Relaxed crystal structures

ScNb4B6 (Cmmm), relaxed in r2SCAN:
{"group": "Cmmm", "cell": {"a": 22.917, "b": 3.15, "c": 3.344}, "sites": [["Sc", "2a", 0, 0, 0], ["Nb", "4g", 0.3852, 0, 0], ["Nb", "4h", 0.1946, 0, 0.5], ["B", "4h", 0.4599, 0, 0.5], ["B", "4h", 0.0821, 0, 0.5], ["B", "4g", 0.2724, 0, 0]]}

ScOs2B3 (Cmcm), relaxed in r2SCAN:
{"group": "Cmcm", "cell": {"a": 3.008, "b": 15.46, "c": 5.513}, "sites": [["Sc", "4c", 0, 0.3747, 0.25], ["Os", "4a", 0, 0, 0], ["Os", "4c", 0, 0.1624, 0.25], ["B", "4c", 0, 0.5508, 0.25], ["B", "8f", 0, 0.7573, 0.0942]]}

ScOs3B4 (Pmmn), relaxed in r2SCAN:
{"group": "Pmmn", "origin": 2, "cell": {"a": 2.99, "b": 5.591, "c": 10.204}, "sites": [["Sc", "2a", 0.25, 0.25, 0.6882], ["Os", "4e", 0.25, 0.0085, 0.1208], ["Os", "2a", 0.25, 0.25, 0.368], ["B", "2b", 0.25, 0.75, 0.797], ["B", "2a", 0.25, 0.25, 0.9513], ["B", "4e", 0.25, 0.9063, 0.488]]}

ScNb3B8 (P6/mmm), relaxed in r2SCAN:
{"group": "P6/mmm", "cell": {"a": 3.104, "c": 13.482}, "sites": [["Sc", "1a", 0, 0, 0], ["Nb", "2e", 0, 0, 0.2568], ["Nb", "1b", 0, 0, 0.5], ["B", "4h", "1/3", "2/3", 0.1297], ["B", "4h", "1/3", "2/3", 0.3773]]}

ScNb3B8 (P6/mmm), relaxed in r2SCAN:
{"group": "P6/mmm", "cell": {"a": 6.206, "c": 3.354}, "sites": [["Sc", "1a", 0, 0, 0], ["Nb", "3f", 0.5, 0, 0], ["B", "2d", "1/3", "2/3", 0.5], ["B", "6m", 0.1663, 0.3326, 0.5]]}
